Relaxed structures from a DFT study of the aqueous equilibrium [Ce(HO2)2(H2O)5]⁺ + HO2⁻ ⇌ [Ce(HO2)3(H2O)3] + 2 H2O; ligand, in any protonation state: peroxide

They can include metastable forms and fragments. Learned potentials proposed many of the starting structures.

A dissolved species (1 Ce, 11 H and 10 O atoms, doublet), relaxed in B3LYP-D4 in a continuum of water:
22
pbc="F F F"
Ce 0.431 -0.553 0.234
O 0.12 -1.716 2.265
O 0.486 -0.4 2.815
O -0.635 0.447 -1.827
O -1.38 1.649 -1.442
O 1.468 -2.548 -0.45
O 1.498 -1.844 -1.742
O -1.981 0.44 0.953
O 2.955 0.06 0.502
O -1.657 -1.865 -1.068
O 0.738 2.124 0.276
H 3.575 -0.573 0.108
H -0.02 2.341 -0.307
H -1.946 1.034 1.718
H -2.474 -1.782 -0.553
H -0.358 -0.045 3.145
H -1.728 1.981 -2.286
H 0.794 -2.277 -2.256
H 3.228 0.929 0.169
H -2.104 1.028 0.178
H -1.563 -0.998 -1.549
H 0.553 2.569 1.117

A dissolved species (1 Ce, 7 H and 8 O atoms, doublet), relaxed in B3LYP-D4 in a continuum of water:
16
pbc="F F F"
Ce 0.007 -0.378 -0.389
O 1.004 0.119 -2.468
O 0.784 1.498 -1.998
O -1.691 -2.001 -0.427
O -1.667 -1.839 1.035
O 1.858 -1.226 0.784
O 1.718 -2.322 -0.187
O 0.379 1.263 1.632
O -2.073 1.245 -0.358
H 1.678 1.801 -1.757
H -1.231 -2.651 1.347
H 2.457 -2.178 -0.805
H 1.267 1.249 2.022
H 0.17 2.202 1.508
H -2.766 1.029 0.286
H -1.893 2.189 -0.226

A dissolved species (1 Ce, 7 H and 8 O atoms, doublet), relaxed in B3LYP-D4 in a continuum of water:
16
pbc="F F F"
Ce 0.008 -0.403 -0.387
O 1.198 0.081 -2.354
O 0.822 1.463 -2.016
O -1.663 -2.064 -0.441
O -1.816 -1.716 0.981
O 1.713 -1.419 0.869
O 1.682 -2.378 -0.247
O 0.426 1.244 1.614
O -2.051 1.245 -0.391
H 1.654 1.853 -1.695
H -1.409 -2.469 1.445
H 2.488 -2.168 -0.752
H 1.334 1.271 1.955
H 0.183 2.172 1.465
H -2.719 1.096 0.298
H -1.85 2.193 -0.345

A dissolved species (1 Ce, 7 H and 8 O atoms, doublet), relaxed in B3LYP-D4 in a continuum of water:
16
pbc="F F F"
Ce 0.553 0.043 0.29
O 0.003 0.773 2.455
O -0.851 1.696 1.689
O 2.48 1.383 0.429
O 2.759 0.768 -0.881
O 1.224 -2.033 1.17
O 1.409 -2.35 -0.258
O -1.776 -1.259 0.169
O -0.603 1.257 -1.758
H -1.75 1.348 1.833
H 2.59 1.49 -1.512
H 0.658 -2.936 -0.46
H -1.943 -1.83 0.936
H -2.579 -0.722 0.079
H -1.487 1.625 -1.602
H -0.686 0.746 -2.579

A dissolved species (1 Ce, 11 H and 10 O atoms, doublet), relaxed in B3LYP-D4 in a continuum of water:
22
pbc="F F F"
Ce 0.565 -0.193 0.406
O -0.708 -1.993 1.261
O -1.442 -2.657 0.174
O -1.61 -0.359 -1.069
O -2.61 0.579 -0.563
O 2.895 -0.302 0.3
O 2.811 1.054 0.862
O 0.542 0.733 -2.129
O -0.708 2.092 0.611
O 0.975 -2.331 -1.103
O 0.706 0.051 2.987
H -1.74 -1.861 -0.362
H -3.059 0.876 -1.372
H 3.031 1.627 0.106
H 0.542 1.701 -2.172
H -0.413 0.468 -2.028
H -0.36 2.817 0.071
H -1.538 1.797 0.161
H 0.95 -2.177 -2.06
H 0.123 -2.774 -0.886
H -0.125 0.019 3.487
H 1.175 0.833 3.317

A dissolved species (1 Ce, 5 H and 7 O atoms, doublet), relaxed in B3LYP-D4 in a continuum of water:
13
pbc="F F F"
Ce -0.194 0.694 0.063
O -0.203 2.295 -1.654
O -0.14 1.098 -2.509
O -1.77 -0.281 1.918
O -2.09 1.045 1.367
O 1.569 1.445 1.384
O 1.816 0.006 1.565
O -0.217 -1.823 -0.62
H 0.771 1.109 -2.852
H -2.448 -0.858 1.526
H 2.611 -0.159 1.027
H -0.108 -2.469 0.096
H 0.404 -2.104 -1.312

A dissolved species (1 Ce, 11 H and 10 O atoms, doublet), relaxed in B3LYP-D4 in a continuum of water:
22
pbc="F F F"
Ce -0.627 -0.092 -0.276
O -1.952 -1.113 -1.924
O -0.696 -1.106 -2.689
O -2.285 0.84 1.128
O -2.606 -0.587 1.299
O 1.837 -0.524 -0.561
O 2.571 0.037 0.577
O 0.416 -0.56 2.175
O 0.773 2.114 0.411
O 0.375 -2.672 -0.069
O -1.24 1.94 -1.828
H 0.199 0.148 2.8
H 0.382 -2.967 0.854
H -0.499 2.497 -2.115
H 0.49 2.512 1.248
H -2.259 -0.795 2.185
H 3.5 -0.155 0.365
H -0.82 -0.378 -3.324
H 1.185 -2.101 -0.168
H -1.721 1.717 -2.64
H 1.357 -0.414 1.94
H 1.619 1.66 0.613

A dissolved species (1 Ce, 9 H and 9 O atoms, doublet), relaxed in B3LYP-D4 in a continuum of water:
19
pbc="F F F"
Ce -0.444 0.51 -0.084
O 1.45 -1.9 1.401
O 0.043 -1.515 1.613
O -0.784 2.76 0.469
O -1.14 2.149 1.76
O -2.593 -0.297 0.24
O -2.267 -1.132 -0.925
O -0.567 1.543 -2.45
O 1.2 -1.283 -1.095
O 1.795 0.679 1.29
H -0.453 -2.308 1.346
H -0.377 2.356 2.329
H -2.101 -2.01 -0.538
H -0.22 2.443 -2.555
H -0.18 1.031 -3.179
H 0.763 -1.985 -1.601
H 1.424 -1.686 -0.187
H 1.9 -0.319 1.412
H 2.551 0.962 0.753

A dissolved species (1 Ce, 9 H and 9 O atoms, doublet), relaxed in B3LYP-D4 in a continuum of water:
19
pbc="F F F"
Ce 0.284 0.201 -0.259
O 2.196 1.329 -1.023
O 2.737 -0.038 -0.974
O 0.97 -2.751 1.505
O 0.446 -2.52 0.176
O -1.021 0.446 -2.521
O -0.448 -0.875 -2.222
O 0.942 -0.284 1.982
O -0.456 2.686 0.052
O -2.203 -0.11 0.58
H -2.415 0.15 1.491
H -1.352 2.794 0.41
H 1.765 0.077 2.339
H 1.021 -1.76 1.839
H 2.79 -0.299 -1.911
H 0.113 3.215 0.634
H -1.976 0.32 -2.376
H -2.919 0.257 0.038
H -0.472 -2.841 0.24

A dissolved species (1 Ce, 11 H and 10 O atoms, doublet), relaxed in B3LYP-D4 in a continuum of water:
22
pbc="F F F"
Ce 0.673 -0.126 0.132
O -1.321 0.001 -2.649
O -0.179 -0.86 -2.294
O 2.985 -0.375 0.154
O 2.641 -1.493 -0.738
O -0.092 -2.325 0.602
O -1.35 -2.336 1.357
O 1.191 2.135 1.362
O -2.049 -0.133 -0.18
O 0.209 1.811 -1.567
O -0.035 -0.326 2.633
H -0.571 -1.748 -2.238
H 2.917 -1.178 -1.618
H -1.904 -1.709 0.838
H 1.695 2.774 0.834
H 1.67 2.068 2.204
H -2.566 0.624 0.134
H -1.965 -0.031 -1.192
H -0.251 2.576 -1.19
H -0.479 1.313 -2.115
H -0.673 -1.069 2.52
H -0.547 0.407 3.009

A dissolved species (1 Ce, 11 H and 10 O atoms, doublet), relaxed in B3LYP-D4 in a continuum of water:
22
pbc="F F F"
Ce -0.243 0.13 -0.436
O 1.725 0.06 1.137
O 2.213 -1.295 1.403
O 1.145 0.348 -2.317
O 1.353 -1.095 -2.122
O -2.211 1.415 -0.179
O -1.989 1.672 -1.611
O -1.873 -1.39 -1.853
O 0.694 2.581 -0.181
O -0.123 -2.308 0.569
O -0.582 0.429 2.348
H -0.77 -2.466 1.274
H -1.866 -2.327 -1.604
H -0.712 1.353 2.609
H 2.239 -1.145 -1.721
H 1.632 2.6 0.065
H -1.631 2.577 -1.627
H 2.416 -1.272 2.354
H -2.805 -1.125 -1.814
H 0.398 0.335 2.179
H 0.244 3.107 0.499
H 0.745 -2.185 1.027

A dissolved species (1 Ce, 15 H and 12 O atoms, doublet), relaxed in B3LYP-D4 in a continuum of water:
28
pbc="F F F"
Ce 0.225 -0.306 -0.056
O 1.761 -1.836 0.935
O 3.113 -1.938 0.386
O -0.301 1.125 2.029
O -1.315 2.118 1.685
O -0.714 -0.239 -2.39
O -1.775 0.763 -2.5
O -0.125 2.217 -0.821
O -0.939 -2.496 -1.096
O -0.869 -1.456 2.136
O -2.419 0.127 0.078
O 2.233 -0.55 -1.701
O 2.117 1.376 1.011
H 1.344 1.547 1.612
H -0.841 -0.518 2.456
H -1.778 -2.71 -0.66
H -0.805 2.069 -1.51
H 2.698 0.267 -1.936
H -2.404 0.925 0.643
H 3.2 -2.888 0.195
H -1.43 2.62 2.509
H -2.045 0.708 -3.432
H -0.182 -1.92 2.64
H -2.553 0.453 -0.835
H 2.832 -1.044 -1.087
H -1.163 -1.828 -1.799
H -0.613 2.543 -0.037
H 2.749 0.87 1.543

A dissolved species (1 Ce, 9 H and 9 O atoms, doublet), relaxed in B3LYP-D4 in a continuum of water:
19
pbc="F F F"
Ce 0.508 0.331 -0.563
O 1.035 -1.1 1.379
O -0.041 -0.99 2.368
O -0.748 0.419 -2.551
O -1.222 1.664 -1.927
O 2.635 0.903 -1.37
O 2.197 2.238 -0.93
O -1.816 -0.777 0.271
O -0.185 1.671 1.601
O 1.051 -2.219 -1.103
H 0.285 -1.518 3.116
H -2.121 1.442 -1.625
H 2.004 2.704 -1.763
H -1.501 -1.101 1.14
H -2.068 -1.572 -0.224
H -0.273 0.908 2.212
H -1.056 2.098 1.593
H 0.993 -2.366 -0.133
H 0.325 -2.734 -1.49

A dissolved species (1 Ce, 13 H and 11 O atoms, doublet), relaxed in B3LYP-D4 in a continuum of water:
25
pbc="F F F"
Ce -0.12 0.002 0.32
O -1.977 -0.923 1.536
O -3.253 -0.959 0.823
O 1.48 -1.764 -0.02
O 1.021 -2.999 -0.659
O 0.029 2.411 0.554
O 1.236 2.955 -0.077
O 0.796 1.021 -1.981
O 2.407 0.74 0.985
O -2.354 0.979 -0.834
O 0.292 -0.264 2.916
O -1.093 -1.636 -1.523
H -3.207 -1.793 0.324
H 1.721 -3.178 -1.309
H 1.16 3.912 0.077
H 1.585 0.578 -2.328
H 1.118 1.874 -1.617
H 2.354 1.659 0.646
H 3.067 0.299 0.428
H -2.951 0.372 -0.334
H -2.541 1.867 -0.493
H -0.449 -0.769 3.289
H 1.087 -0.772 3.143
H -0.379 -2.315 -1.435
H -1.026 -1.298 -2.429

A dissolved species (1 Ce, 9 H and 9 O atoms, doublet), relaxed in B3LYP-D4 in a continuum of water:
19
pbc="F F F"
Ce -0.017 -0.254 -0.079
O 0.002 1.34 -2.132
O -1.325 0.833 -1.746
O 0.471 -0.494 2.246
O -0.043 -1.848 1.984
O 1 -1.975 -1.348
O -0.361 -2.531 -1.271
O 2.499 0.543 -0.239
O -0.175 2.204 0.927
O -2.532 -0.558 0.633
H -2.667 -0.789 1.566
H 2.962 0.509 0.614
H 0.035 2.927 0.316
H 0.757 -2.403 1.988
H 0.363 2.377 1.715
H -0.717 -2.387 -2.166
H -3.092 0.219 0.481
H 0.217 0.836 -2.937
H 2.625 1.452 -0.553

A dissolved species (1 Ce, 13 H and 11 O atoms, doublet), relaxed in B3LYP-D4 in a continuum of water:
25
pbc="F F F"
Ce 0.18 0.069 0.162
O 0.333 -1.075 2.526
O 1.223 -1.568 1.462
O -1.746 -2.808 0.336
O -1.765 -1.507 1.006
O -0.211 2.399 2.466
O -0.963 1.792 1.364
O -0.265 -1.788 -1.667
O 2.019 1.672 1.172
O 0.323 1.672 -1.931
O -2.416 0.316 -0.794
O 2.466 -0.446 -1.08
H -0.547 -1.458 2.25
H -2.689 -2.992 0.188
H -0.489 3.329 2.428
H 0.531 -2.307 -1.857
H -0.835 -2.37 -1.107
H 2.359 2.326 0.542
H 1.399 2.166 1.762
H -0.536 2.018 -2.223
H 0.726 1.294 -2.728
H -2.477 -0.079 -1.677
H -2.473 -0.45 -0.159
H 2.616 0.032 -1.911
H 3.238 -0.239 -0.531

A dissolved species (1 Ce, 7 H and 8 O atoms, doublet), relaxed in B3LYP-D4 in a continuum of water:
16
pbc="F F F"
Ce -0.004 0.514 0.693
O -1.081 2.108 2.039
O -2.231 1.788 1.179
O 1.321 -0.912 1.98
O 1.569 -1.591 0.7
O 1.728 1.705 -0.383
O 2.093 1.213 -1.711
O -1.659 -1.516 0.614
O -0.412 0.22 -1.884
H -2.811 1.263 1.759
H 2.479 -1.327 0.474
H 2.765 0.535 -1.522
H -1.269 -2.364 0.349
H -2.449 -1.416 0.06
H 0.506 0.467 -2.15
H -0.544 -0.688 -2.197

A dissolved species (1 Ce, 13 H and 11 O atoms, doublet), relaxed in B3LYP-D4 in a continuum of water:
25
pbc="F F F"
Ce 0.013 0.052 0.017
O -0.567 1.891 -1.679
O -0.774 2.274 -0.278
O -1.837 -1.006 -1.642
O -2.638 -1.939 -0.83
O 1.735 2.694 0.713
O 2.03 1.444 0.004
O 2.339 -0.975 1.009
O -2.312 -0.329 1.155
O 1.217 -0.956 -2.072
O 0.232 1.086 2.431
O -0.41 -2.565 0.394
H 0.253 2.355 -1.928
H -2.486 -0.341 -1.929
H 0.828 2.889 0.365
H 2.298 -1.126 1.966
H 2.59 -0.024 0.902
H -2.893 0.445 1.104
H -2.65 -0.988 0.457
H 0.631 -1.047 -2.841
H 1.973 -0.437 -2.39
H 0.671 0.505 3.071
H 0.888 1.785 2.217
H -1.303 -2.561 -0.077
H 0.173 -3.125 -0.139

A dissolved species (1 Ce, 15 H and 12 O atoms, doublet), relaxed in B3LYP-D4 in a continuum of water:
28
pbc="F F F"
Ce -0.031 -0.012 -0.123
O 0.962 2.257 2.151
O 1.206 1.907 0.755
O -2.295 1.932 -1.893
O -1.792 2.011 -0.511
O 3.19 0.217 0.323
O 2.304 -0.237 -0.754
O 0.098 1.169 -2.442
O -1.258 -2.161 0.865
O 0.633 -2.053 -1.742
O 1.413 -1.24 1.765
O -2.295 -0.63 -1.417
O -1.173 0.635 2.158
H 1.715 1.855 2.619
H -1.326 2.865 -0.486
H 2.684 1.026 0.619
H -0.859 1.515 -2.455
H 0.179 0.563 -3.192
H -1.951 -2.419 0.236
H -0.697 -2.947 0.962
H 0.416 -2.924 -1.375
H 1.577 -1.911 -1.53
H 2.271 -0.824 1.514
H 1.232 -0.935 2.667
H -2.466 0.308 -1.752
H -2.123 -1.163 -2.207
H -1.142 -0.084 2.807
H -0.475 1.277 2.439

A dissolved species (1 Ce, 9 H and 9 O atoms, doublet), relaxed in B3LYP-D4 in a continuum of water:
19
pbc="F F F"
Ce -0.339 -0.208 0.115
O -1.114 0.203 -2.076
O -2.339 -0.443 -1.578
O -1.087 -2.3 0.951
O -0.59 -2.767 -0.356
O -2.014 0.675 1.527
O -1.675 1.92 0.816
O 2.022 -1.397 0.424
O 1.438 1.44 -1.066
O 1.074 0.985 2.039
H -2.953 0.302 -1.451
H -1.403 -2.906 -0.871
H -2.417 2.039 0.198
H 2.772 -0.933 0.02
H 2.028 -2.282 0.026
H 1.402 1.449 -2.036
H 2.372 1.289 -0.852
H 2.035 1.047 1.918
H 0.789 1.887 2.252

A dissolved species with 12 outer waters (1 Ce, 33 H and 21 O atoms, doublet), relaxed in B3LYP-D4 in a continuum of water:
55
pbc="F F F"
Ce -0.494 -0.106 0.342
O -0.298 1.528 -1.727
O -1.61 0.908 -1.562
O -0.27 -0.355 2.739
O -0.525 -1.739 2.341
O 0.533 -1.914 -0.859
O -0.854 -2.38 -0.775
O 2.033 0.661 0.488
O -0.712 2.308 1.382
O -3.039 -0.17 0.944
H -3.075 -0.038 1.922
H 2.052 1.432 1.111
H -0.76 3.002 0.686
H 0.367 -2.193 2.44
H 0.132 2.479 1.856
H -1.15 -2.427 -1.731
H -3.408 0.654 0.552
H 0.013 1.215 -2.62
H 2.389 0.986 -0.354
O -2.302 -0.03 -3.929
H -3.122 0.355 -4.271
H -2.148 0.369 -3.02
O 1.265 -1.942 -3.471
H 1.055 -1.905 -2.5
H 1.076 -1.036 -3.791
O 1.94 0.274 4.107
H 1.117 -0.06 3.652
H 2.664 -0.166 3.618
O -0.814 4.034 -0.804
H -0.559 3.228 -1.313
H -0.048 4.624 -0.864
O -1.473 -2.598 -3.377
H -1.883 -1.742 -3.641
H -0.529 -2.496 -3.633
O -3.672 2.172 -0.457
H -3.403 2.943 0.063
H -2.842 1.874 -0.923
O 1.744 -4.095 0.01
H 1.329 -3.261 -0.366
H 2.621 -4.15 -0.397
O 1.805 -3.006 2.531
H 2.498 -2.314 2.432
H 1.826 -3.485 1.665
O 1.81 2.455 2.514
H 2.376 3.202 2.757
H 1.923 1.762 3.219
O -2.697 0.135 3.671
H -2.771 1.063 3.938
H -1.736 0.012 3.412
O 3.59 -0.932 2.14
H 4.518 -1.043 1.887
H 3.168 -0.397 1.429
O 0.33 0.618 -4.197
H 0.635 1.257 -4.859
H -0.616 0.432 -4.407

A dissolved species with 12 outer waters (1 Ce, 33 H and 21 O atoms, doublet), relaxed in B3LYP-D4 in a continuum of water:
55
pbc="F F F"
Ce -0.24 -0.177 -0.348
O -0.353 1.591 -2.209
O -1.68 1.037 -1.931
O 0.597 -0.723 1.884
O 0.099 -2.028 1.447
O 0.585 -1.94 -1.736
O -0.828 -2.312 -1.735
O 2.262 0.55 -0.777
O -0.379 2.212 0.812
O -2.588 -0.436 0.706
H -2.58 -1.055 1.472
H 2.778 0.112 -0.06
H -1.105 2.681 0.337
H 0.921 -2.607 1.389
H -0.649 2.24 1.763
H -1.173 -1.913 -2.586
H -2.994 0.398 1.053
H -0.124 1.27 -3.123
H 2.301 1.517 -0.572
O -1.813 -0.906 -3.794
H -1.913 -0.172 -3.129
H -1.075 -0.579 -4.345
O -2.257 -2.203 2.856
H -1.957 -1.563 3.532
H -1.416 -2.398 2.386
O 2.374 -0.703 -3.311
H 1.661 -1.287 -2.951
H 2.553 -0.132 -2.534
O 2.327 -3.467 1.278
H 2.912 -2.681 1.301
H 2.309 -3.754 0.329
O -2.598 3.075 -0.594
H -2.341 2.315 -1.206
H -2.681 3.869 -1.142
O 1.973 -4.143 -1.335
H 2.743 -4.098 -1.921
H 1.441 -3.313 -1.533
O -0.658 -0.221 4.132
H -0.114 -0.434 3.309
H -0.071 -0.359 4.89
O 2.017 3.185 -0.075
H 1.155 2.943 0.346
H 2.59 3.463 0.655
O -1.398 2.233 3.349
H -1.194 2.934 3.985
H -1.119 1.376 3.77
O 3.221 -0.81 1.415
H 3.761 -0.388 2.1
H 2.269 -0.73 1.716
O -3.638 1.917 1.692
H -3.389 2.453 0.907
H -2.931 2.101 2.347
O 0.434 0.63 -4.622
H 0.719 1.239 -5.319
H 1.255 0.193 -4.271
